Relaxed point defects in Lu2IrO6 (P42/mnm)

Each is one defect in a periodic cell, named by the atoms that it adds and removes. Nearby atoms may have rearranged, and its site needn't be the most stable one. Unless it was free, the lattice is the bulk crystal's, which may come from another functional.

One interstitial He atom (HeIr4Lu8O24), relaxed in r2SCAN with the lattice free:
37
Lattice="4.8354 -4.8337 0 4.8373 4.8358 0 0 0 9.7048" pbc="T T T"
Ir 4.808 0.02 0.059
Ir 9.634 0.012 0.059
O 8.228 -1.302 0.317
O 6.214 1.334 0.317
O 1.031 -0.843 1.403
O 3.738 0.873 1.403
O 4.156 -3.814 1.575
O 5.449 -0.989 1.575
Lu 6.966 -2.515 1.673
Lu 2.638 -2.288 1.673
Lu 4.687 0.273 3.294
Lu 4.92 4.594 3.294
O 6.212 1.791 3.392
O 3.394 3.076 3.392
O 3.243 -1.341 3.561
O 1.527 1.372 3.561
O 5.905 -0.987 4.648
O 8.537 1.02 4.648
Ir 7.216 -2.396 4.908
Ir 7.226 2.428 4.908
O 1.075 -0.998 5.166
O 3.694 1.029 5.166
O 8.074 -1.326 6.255
O 6.368 1.358 6.255
O 6.17 -2.975 6.416
O 3.434 -1.828 6.416
Lu 4.657 -4.534 6.519
Lu 4.948 -0.27 6.519
He 2.385 0.015 7.328
Lu 6.94 2.294 8.152
Lu 2.667 2.573 8.152
O 4.225 1.06 8.254
O 5.382 3.806 8.254
O 5.882 -0.837 8.418
O 8.56 0.87 8.418
O 3.402 -1.296 9.506
O 1.367 1.327 9.506
